Relaxed crystal structures

Sr3La3Zn2RuO12 (Cm), relaxed in r2SCAN:
{"group": "Cm", "cell": {"a": 12.683, "b": 5.532, "c": 10.441, "beta": 127.2}, "sites": [["Sr", "2a", 0, 0, 0], ["Sr", "2a", 0.0498, 0, 0.6666], ["Sr", "2a", 0.3349, 0, 0.6617], ["La", "2a", 0.3743, 0, 0.3084], ["La", "2a", 0.6559, 0, 0.3139], ["La", "2a", 0.7253, 0, 0.0074], ["Zn", "2a", 0.0347, 0, 0.3291], ["Zn", "2a", 0.3624, 0, 0.9933], ["Ru", "2a", 0.6886, 0, 0.6606], ["O", "2a", 0.1939, 0, 0.0086], ["O", "2a", 0.2089, 0, 0.3421], ["O", "2a", 0.5385, 0, 0.6763], ["O", "2a", 0.541, 0, 0.0023], ["O", "2a", 0.8298, 0, 0.3047], ["O", "2a", 0.8376, 0, 0.6429], ["O", "4b", 0.0975, 0.257, 0.4953], ["O", "4b", 0.2731, 0.2547, 0.8226], ["O", "4b", 0.4434, 0.2484, 0.1646]]}

La2ZnO4 (I4/mmm), relaxed in r2SCAN:
{"group": "I4/mmm", "cell": {"a": 4.06, "c": 12.438}, "sites": [["La", "4e", 0, 0, 0.3517], ["Zn", "2a", 0, 0, 0], ["O", "4c", 0, 0.5, 0], ["O", "4d", 0, 0.5, 0.25]]}

RuO4 (I-43m), relaxed in r2SCAN:
{"group": "I-43m", "cell": {"a": 5.641}, "sites": [["Ru", "2a", 0, 0, 0], ["O", "8c", 0.1722, 0.1722, 0.1722]]}

SrRuO4 (I41/a), relaxed in r2SCAN:
{"group": "I4_1/a", "origin": 2, "cell": {"a": 5.379, "c": 12.095}, "sites": [["Sr", "4b", 0, 0.25, 0.625], ["Ru", "4a", 0, 0.25, 0.125], ["O", "16f", 0.2399, 0.1133, 0.0448]]}

Sm2O3 (C2/m), relaxed in r2SCAN:
{"group": "C2/m", "cell": {"a": 14.232, "b": 3.614, "c": 8.855, "beta": 99.92}, "sites": [["Sm", "4i", 0.6348, 0, 0.488], ["Sm", "4i", 0.6904, 0, 0.1377], ["Sm", "4i", 0.9663, 0, 0.188], ["O", "4i", 0.1288, 0, 0.2845], ["O", "4i", 0.8248, 0, 0.0279], ["O", "4i", 0.7963, 0, 0.3744], ["O", "4i", 0.473, 0, 0.3442], ["O", "2b", 0, 0.5, 0]]}

SrO2 (I4/mmm), relaxed in r2SCAN:
{"group": "I4/mmm", "cell": {"a": 3.538, "c": 6.675}, "sites": [["Sr", "2a", 0, 0, 0], ["O", "4e", 0, 0, 0.3885]]}

SrLa2O4 (Pnma), relaxed in r2SCAN:
{"group": "Pnma", "cell": {"a": 10.284, "b": 3.671, "c": 12.36}, "sites": [["Sr", "4c", 0.7428, 0.25, 0.6451], ["La", "4c", 0.4371, 0.25, 0.1199], ["La", "4c", 0.3991, 0.25, 0.6076], ["O", "4c", 0.2278, 0.25, 0.195], ["O", "4c", 0.1488, 0.25, 0.4916], ["O", "4c", 0.4827, 0.25, 0.7889], ["O", "4c", 0.4386, 0.25, 0.4145]]}

La2O3 (P-4m2), relaxed in r2SCAN:
{"group": "P-4m2", "cell": {"a": 3.989, "c": 5.875}, "sites": [["La", "2g", 0, 0.5, 0.2183], ["O", "1a", 0, 0, 0], ["O", "1b", 0.5, 0.5, 0], ["O", "1d", 0, 0, 0.5]]}

SrLa2ZnO5 (I4/mcm), relaxed in r2SCAN:
{"group": "I4/mcm", "cell": {"a": 6.839, "c": 11.403}, "sites": [["Sr", "4a", 0, 0, 0.25], ["La", "8h", 0.1732, 0.6732, 0], ["Zn", "4b", 0, 0.5, 0.25], ["O", "4c", 0, 0, 0], ["O", "16l", 0.3506, 0.8506, 0.1367]]}
